Relaxed structures: amorphous Si52La35Ti13 oxide

A learned potential made each cell by melting and quenching, and DFT then relaxed it at 0 K.

A cell of the glass, with its volume free (La12O62Si18Ti4), relaxed in r2SCAN+rVV10:
96
Lattice="10.9491 0 0 0 10.9491 0 0 0 10.9491" pbc="T T T"
O 3.617 1.65 0.165
O 8.079 4.928 0.184
O 9.516 8.353 0.184
Si 6.126 9.381 0.302
Si 7.18 1.074 0.714
Si 1.283 5.701 0.717
La 2.65 10.579 0.705
O 6.456 2.456 1.036
O 2.794 5.296 1.032
O 6.255 7.892 1.021
O 0.213 10.256 1.241
O 6.308 10.705 1.234
O 8.7 0.933 1.323
O 0.158 4.71 1.327
O 1.015 7.208 1.251
Ti 10.692 8.51 1.503
O 3.587 8.661 1.718
O 5.581 5.388 1.768
La 4.249 3.443 1.876
Si 6.165 6.782 2.249
O 1.577 2.699 2.255
La 7.812 3.863 2.363
Si 0.516 3.867 2.662
O 2.755 0.431 2.795
O 7.683 6.481 2.775
O 10.083 3.24 3.166
Si 3.771 8.111 3.208
O 10.034 8.736 3.201
La 9.846 0.244 3.429
O 2.744 6.88 3.378
O 5.278 7.484 3.419
Si 2.15 1.704 3.519
O 5.9 3.018 3.528
O 1.15 4.771 3.897
O 8.143 1.76 4.19
O 3.226 2.713 4.162
Si 8.259 6.283 4.321
O 9.857 6.445 4.306
O 0.816 1.434 4.413
O 3.633 9.162 4.421
Si 2.111 5.964 4.547
O 5.228 0.495 4.724
O 8.027 4.729 4.68
Ti 6.452 1.898 4.818
Ti 10.687 8.009 4.989
O 7.474 7.48 5.094
O 0.406 9.838 5.063
O 1.2 7.019 5.388
Si 4.158 10.403 5.364
La 10.046 3.357 5.542
O 3.276 5.375 5.461
O 8.268 9.935 5.542
O 2.85 0.349 5.806
O 9.96 0.948 6.079
O 5.951 3.259 6.139
Ti 1.026 0.169 6.174
Si 8.059 8.449 6.276
La 3.533 3.129 6.419
O 9.615 7.991 6.469
Si 8.606 0.229 6.603
La 4.839 7.091 6.649
O 4.811 9.652 6.633
O 7.229 1.067 6.672
O 6.683 5.766 6.903
O 1.156 2.142 6.982
Si 6.968 4.205 6.995
O 8.491 3.654 7.168
O 7.072 8.404 7.536
O 1.246 9.911 7.601
O 0.594 4.446 7.865
O 4.157 4.936 7.873
O 0.645 7.317 8.134
O 8.835 10.537 8.059
O 3.178 7.874 8.204
La 6.083 10.683 8.347
Si 0.893 2.868 8.417
Si 1.709 8.558 8.424
O 4.471 1.668 8.486
O 6.519 3.97 8.632
Si 0.257 5.86 8.715
O 9.646 5.709 9.019
Si 5.179 4.797 9.094
O 2.308 2.938 9.183
O 10.683 2.202 9.31
O 5.517 6.285 9.64
Si 3.765 2.418 9.716
La 8.609 3.383 9.658
La 7.901 6.948 9.877
O 7.501 1.086 10.047
O 1.212 5.738 10.042
O 1.732 8.965 10.008
O 4.519 3.815 10.221
O 7.312 9.367 10.156
La 9.57 10.611 10.183
O 4.745 9.495 10.402
La 3.582 7.295 10.585

A cell of the glass, with its volume free (La12O64Si18Ti5), relaxed in r2SCAN+rVV10:
99
Lattice="10.9564 0 0 0 10.9564 0 0 0 10.9564" pbc="T T T"
O 1.343 1.505 0.096
O 1.922 4.741 0.221
Si 0.359 4.426 0.313
O 10.339 5.755 0.278
Si 2.304 0.238 0.385
O 7.349 9.439 0.765
O 6.253 1.393 1.138
O 3.962 3.025 1.112
O 9.881 0.376 1.18
O 7.13 6.331 1.359
O 10.768 3.465 1.49
La 5.325 9.921 1.512
O 6.193 4.126 1.715
La 3.639 5.591 1.772
O 0.033 8.168 1.765
O 2.593 10.635 1.925
La 8.708 7.987 1.992
Ti 5.205 2.59 2.326
O 4.477 7.817 2.447
Si 6.901 5.306 2.597
Si 9.904 0.305 2.817
O 1.645 6.149 2.752
Si 0.821 7.512 2.97
O 4.734 0.971 3.227
O 0.495 0.24 3.33
O 9.339 1.776 3.31
O 3.84 3.854 3.38
O 8.286 5.032 3.383
O 9.024 10.063 3.432
Si 1.839 10.32 3.353
O 7.083 8.09 3.619
La 10.445 4.062 3.679
O 5.789 5.79 3.739
O 1.655 8.748 3.675
O 6.405 2.853 3.981
O 10.533 6.929 3.977
Ti 5.295 7.682 4.05
O 5.343 9.714 4.288
Si 4.476 0.082 4.548
Ti 7.889 2.026 4.484
O 1.499 3.062 4.62
O 2.82 10.9 4.562
Si 2.959 3.778 4.685
O 3.827 7.704 5.253
O 2.773 5.212 5.42
La 7.816 9.307 5.442
O 8.734 3.264 5.477
Si 10.296 6.883 5.603
O 7.742 0.699 5.699
O 3.762 2.882 5.777
La 7.12 5.013 5.837
O 8.765 6.693 5.925
O 4.976 0.67 5.993
O 6.215 7.449 6.015
O 0.203 5.531 6.07
O 10.83 8.305 6.101
O 0.154 10.917 6.139
La 1.621 1.526 6.5
Si 4.846 2.152 6.72
Si 1.78 5.52 6.666
Si 3.305 8.049 6.707
O 6.216 2.907 6.979
Si 10.746 9.643 7.017
O 2.075 7.058 7.065
O 3.288 9.576 7.155
O 10.738 2.62 7.3
O 9.201 9.779 7.486
Si 6.099 7.465 7.615
La 8.52 1.807 7.672
O 1.792 4.375 7.79
O 3.898 1.757 8.01
O 4.407 7.434 8.005
O 6.591 6.042 8.136
O 6.613 8.905 8.141
O 8.77 4.122 8.244
Ti 10.561 4.213 8.196
O 0.864 9.488 8.225
O 10.667 6.074 8.642
La 4.75 10.499 8.713
O 6.878 0.63 9.531
O 9.919 0.768 9.48
Si 1.209 8.771 9.63
Si 3.94 7.363 9.71
O 2.322 7.58 9.652
La 8.444 9.633 9.757
O 10.906 3.506 9.932
O 5.865 3.041 9.993
La 3.325 3.149 9.979
Si 10.052 6.745 9.951
O 8.498 7.137 10.039
O 10.714 8.233 10.109
La 7.065 5.089 10.238
O 4.429 5.949 10.302
O 4.616 8.685 10.33
Si 6.825 1.884 10.636
O 1.692 9.897 10.621
O 3.775 0.509 10.693
O 8.349 2.513 10.75
Ti 10.222 1.724 10.898

A cell of the glass, with its volume free (La12O62Si18Ti4), relaxed in r2SCAN+rVV10:
96
Lattice="11.2226 0 0 0 11.2226 0 0 0 11.2226" pbc="T T T"
O 0.922 7.515 0.044
O 7.718 7.426 0.159
O 9.651 0.837 0.292
O 5.258 10.593 0.261
Si 8.308 8.878 0.522
La 7.319 0.847 0.637
O 3.294 6.521 0.654
O 2.985 2.267 0.843
La 4.188 4.074 0.822
O 9.904 8.682 0.776
La 8.389 5.354 1.143
Si 10.939 1.154 1.181
Si 11.147 7.828 1.334
O 5.236 8.242 1.382
O 8.044 2.963 1.747
O 7.514 9.685 1.661
O 0.615 0.004 1.848
O 10.612 6.413 1.93
Si 4.169 7.2 1.901
Ti 5.566 9.905 2.141
O 10.526 2.204 2.368
O 5.065 5.923 2.367
O 0.648 8.724 2.452
O 3.705 10.251 2.538
O 6.127 0.407 2.606
Si 9.137 2.867 2.939
O 1.56 4.757 2.908
O 3.174 7.672 3.07
Si 0.346 10.207 3.093
O 9.504 4.465 3.208
O 4.725 3.752 3.454
Ti 0.043 5.33 3.455
O 10.12 10.453 3.685
Si 5.374 5.218 3.839
Ti 3.179 9.32 3.921
O 6.968 5.276 3.984
O 5.426 9.036 4.025
O 1.535 10.325 4.229
La 5.401 1.666 4.345
O 8.538 2.274 4.323
O 0.387 6.722 4.626
O 3.209 1.937 5.047
O 0.013 3.995 5.027
La 2.617 4.127 4.997
O 4.472 5.802 5.05
O 4.007 10.602 5.316
Si 5.493 9.902 5.397
La 9.024 0.014 5.46
O 6.606 11.041 5.496
La 8.293 4.483 5.65
O 11.106 1.28 5.722
O 2.469 8.193 5.777
O 8.937 8.948 5.946
O 6.225 3.197 6.04
Si 1.181 7.22 5.952
La 2.091 0.514 6.21
Si 11.154 2.849 6.187
O 5.359 8.96 6.736
O 1.741 5.907 6.761
O 1.411 2.876 6.911
O 0.037 7.912 6.962
Si 9.594 7.958 6.962
O 9.856 3.147 7.133
O 9.128 6.396 7.128
O 3.879 4.105 7.228
Si 5.509 3.896 7.313
La 4.01 6.751 7.257
O 6.209 5.37 7.454
O 9.48 0.019 8.33
Si 5.67 9.338 8.322
O 7.093 10.097 8.268
O 9.245 8.513 8.534
O 5.823 3.021 8.627
Ti 2.419 3.641 8.656
O 5.619 7.862 8.946
Si 8.607 10.021 8.882
La 0.044 6.166 9.045
O 4.494 10.271 8.969
O 0.699 4.067 9.19
La 7.518 6.457 9.167
O 2.423 1.918 9.283
O 2.388 6.922 9.254
La 10.139 2.198 9.378
O 3.392 4.4 9.879
O 8.006 2.551 9.967
Si 6.537 3.222 10.066
O 9.438 5.466 10.254
O 8.272 9.937 10.472
O 6.589 4.771 10.605
Si 3.988 10.247 10.563
Si 2.51 7.448 10.756
O 3.293 8.821 10.835
O 2.697 11.179 10.769
Si 2.283 1.502 10.876
O 0.666 1.738 11.168
O 5.681 2.42 11.17

A cell of the glass, with its volume free (La12O62Si18Ti4), relaxed in r2SCAN+rVV10:
96
Lattice="10.8266 0 0 0 10.8266 0 0 0 10.8266" pbc="T T T"
La 6.04 9.263 0.06
O 1.247 0.187 0.152
Si 3.883 6.252 0.22
O 9.489 8.768 0.334
O 5.406 5.65 0.372
La 2.207 8.675 0.518
La 9.115 3.962 0.835
O 3.997 10.386 0.798
O 3.633 3.579 1.227
Si 6.984 1.381 1.257
O 9.348 6.322 1.29
O 2.872 6.517 1.414
O 6.159 2.784 1.501
O 0.33 3.652 1.84
O 6.276 0.123 1.942
O 8.455 1.699 1.916
O 7.347 8.277 1.987
La 1.488 1.728 2.191
Si 4.748 3.016 2.273
O 4.881 8.695 2.445
Ti 4.423 10.567 2.54
O 1.006 8.182 2.551
O 4.043 1.631 2.67
La 9.485 8.742 2.799
O 5.933 6.312 3.04
Si 6.165 7.901 2.993
O 2.584 10.208 3.06
O 10.579 0.327 3.239
O 4.963 3.971 3.568
La 0.428 5.14 3.584
Si 1.875 8.898 3.719
Ti 8.506 1.74 3.934
O 8.959 3.671 3.964
O 8.168 10.543 4.059
Si 5.671 5.274 4.234
O 1.302 2.897 4.269
O 3.038 7.947 4.339
O 9.822 7.221 4.49
O 6.558 8.441 4.511
O 5.41 10.798 4.499
O 6.923 2.071 4.633
Si 6.801 10.065 4.808
O 0.855 9.249 4.916
O 7.049 5.06 5.009
O 2.167 5.488 5.024
Ti 10.615 0.147 5.071
O 3.536 1.867 5.178
O 4.708 6.06 5.309
Si 3.153 6.696 5.333
O 9.618 1.642 5.402
Si 8.392 4.259 5.419
Si 2.02 2.228 5.555
Ti 5.242 1.912 5.665
O 1.31 0.78 5.875
O 9.713 5.186 5.862
Si 9.528 6.854 6.041
O 7.147 10.04 6.415
O 5.268 3.442 6.539
O 9.813 9.968 6.49
O 8.105 7.208 6.652
O 8.209 3.486 6.814
O 3.754 9.712 6.768
O 1.92 3.079 6.917
O 3.101 7.093 6.899
O 10.739 7.264 7.096
La 5.983 7.782 7.125
La 1.56 9.274 7.226
O 5.243 1.035 7.359
Si 8.475 10.313 7.379
La 3.393 4.763 7.605
La 10.447 3.044 7.789
O 8.561 1.02 7.933
Si 4.413 10.583 7.932
O 0.91 5.163 8.353
La 6.789 2.659 8.537
O 5.718 5.938 8.545
O 0.639 0.818 8.591
Si 0.327 6.637 8.605
O 8.398 9.452 8.734
O 5.46 9.631 8.703
O 3.136 0.177 8.946
O 1.247 7.86 9.194
O 4.608 3.107 9.429
Si 1.857 0.934 9.649
O 9.83 6.518 9.554
O 9.671 2.656 9.903
O 7.434 4.466 9.997
Si 6.49 5.763 9.964
La 9.522 0.246 10.081
O 3.126 5.082 10.06
O 2.193 2.465 10.183
O 7.429 7.116 10.291
O 4.124 7.704 10.332
Si 3.453 3.504 10.437
O 7.169 1.004 10.524
Si 9.044 7.236 10.796
